Relaxed structures from a DFT study of C on O's site next to Si on Hf's site in HfO2 (P21/c); on the O site with 3 Hf at a mean 2.08 Å

They can include metastable forms, forms that only their symmetry keeps from distorting, and reference structures, such as a clean host or a free molecule. Many lattices were held, and may come from another functional. Learned potentials proposed many of the starting structures, and made any amorphous part.

A supercell with the defect (1 C, 47 Hf, 95 O and 1 Si atoms, charge +3, net moment 1 μB), relaxed in HSE06:
144
Lattice="-4.2489 10.3633 -5.2169 4.2489 10.3633 5.2169 11.0918 -5.1816 -5.2374" pbc="T T T"
Hf 7.619 5.25 -8.834
O 6.142 6.506 -7.932
O 6.65 3.864 -7.708
O 6.635 9.041 -7.738
O 8.552 6.189 -7.22
O 3.365 6.072 -7.055
O 8.494 11.213 -7.126
O 8.456 0.882 -7.043
Hf 5.035 4.976 -6.722
Hf 5.078 10.135 -6.739
Hf 7.285 2.366 -6.287
Hf 2.191 7.565 -6.322
Hf 7.306 7.573 -6.334
O 9.045 -1.747 -6.053
O 8.986 3.543 -6.063
O 3.869 3.499 -5.959
O -1.212 8.652 -6.033
O 3.899 8.654 -6.011
O 9.009 8.684 -6.045
O 10.816 1.29 -5.369
O 10.868 6.437 -5.409
O 10.836 11.578 -5.373
O 5.728 1.255 -5.323
O 5.751 6.437 -5.335
O 0.618 6.476 -5.338
O 5.733 11.609 -5.343
O 0.619 11.753 -5.237
O 6.196 3.921 -5.091
O 6.222 9.089 -5.117
O 1.103 9.157 -5.126
O 2.963 6.858 -4.457
O 8.091 6.851 -4.502
O 8.049 12.027 -4.483
O 8.052 1.728 -4.443
O 2.947 12.077 -4.411
Hf 9.75 2.85 -4.164
Hf -0.473 8.003 -4.162
Hf 4.675 7.959 -4.151
Hf 9.771 7.991 -4.179
Hf 9.71 13.126 -4.164
Hf 9.746 -2.365 -4.135
Hf 4.635 2.797 -4.113
Hf 4.681 13.166 -4.132
Si 0.297 13.005 -4.016
Hf 11.858 0.284 -3.757
Hf 6.871 0.214 -3.705
Hf 1.755 5.422 -3.702
Hf 6.888 5.401 -3.707
Hf 11.994 5.388 -3.715
Hf 1.858 10.51 -3.684
Hf 6.87 10.557 -3.696
Hf 11.968 10.579 -3.724
Hf 6.878 15.756 -3.717
O -1.622 9.609 -3.5
O 8.584 -0.877 -3.426
O 8.576 4.306 -3.406
O 3.513 9.444 -3.387
O 8.58 9.453 -3.407
O 8.585 14.638 -3.396
O 3.495 14.672 -3.41
O 3.396 4.206 -3.275
O 10.445 6.517 -2.763
O 0.338 11.786 -2.82
O 5.311 1.34 -2.691
O 10.384 1.363 -2.743
O 0.2 6.533 -2.733
O 5.293 6.488 -2.719
O 5.308 11.68 -2.718
O 10.411 11.713 -2.735
O 5.314 16.882 -2.734
O 0.653 14.133 -2.619
O 5.78 -1.318 -2.505
O 0.64 3.867 -2.517
O 5.775 3.868 -2.461
O 10.902 3.855 -2.526
O 5.809 9.007 -2.491
O 10.909 9.037 -2.536
O 0.643 9.062 -2.512
O 5.798 14.203 -2.504
O 2.533 6.107 -1.853
O 7.625 0.863 -1.823
O 7.64 6.089 -1.837
O 12.759 6.05 -1.827
O 2.516 11.183 -1.78
O 7.639 11.264 -1.84
O 2.487 16.393 -1.8
O 2.525 0.99 -1.706
Hf -0.907 10.172 -1.557
Hf 4.209 -0.183 -1.512
Hf -0.941 4.993 -1.543
Hf 4.234 5.03 -1.546
Hf 9.352 4.98 -1.538
Hf 4.253 10.133 -1.498
Hf 9.336 10.147 -1.544
Hf -0.894 15.322 -1.546
Hf 4.245 15.337 -1.535
Hf 1.237 2.449 -1.177
Hf 6.507 2.384 -1.12
Hf 11.544 2.358 -1.12
Hf 1.327 7.577 -1.093
Hf 6.476 7.567 -1.077
Hf 11.562 7.555 -1.115
Hf 1.375 12.723 -1.062
Hf 6.442 12.729 -1.08
Hf 1.325 17.911 -1.08
O 13.252 3.445 -0.83
O 8.174 3.481 -0.802
O 3.054 8.634 -0.785
O 8.153 8.683 -0.768
O 3.058 13.823 -0.815
O 2.814 3.705 -0.531
O 4.919 6.396 -0.108
O 9.999 6.447 -0.128
O 4.879 11.619 -0.094
O 0.025 1.268 -0.004
O 0.195 3.948 0.1
O 10.486 3.915 0.093
O 0.235 9.113 0.099
O 5.356 9.104 0.139
O 10.489 9.104 0.094
O 0.255 14.282 0.059
O 5.348 14.309 0.107
O 0.186 19.429 0.123
O 5.39 3.801 0.193
C 2.884 3.316 0.791
O 2.062 6.873 0.768
O 7.205 6.921 0.812
O 12.339 6.86 0.756
O 2.076 12.083 0.805
O 7.185 12.054 0.806
O 2.041 17.308 0.818
Hf 3.774 7.972 1.082
Hf 8.918 8.014 1.091
Hf 3.778 13.188 1.063
Hf 6.06 5.422 1.527
Hf 6.001 10.576 1.542
O 2.442 4.205 1.679
O 2.62 9.472 1.831
O 2.603 14.699 1.785
O 7.714 9.519 1.863
O 4.435 6.477 2.476
O 4.434 11.714 2.521
O 4.921 9.027 2.742
Hf 3.346 10.115 3.694
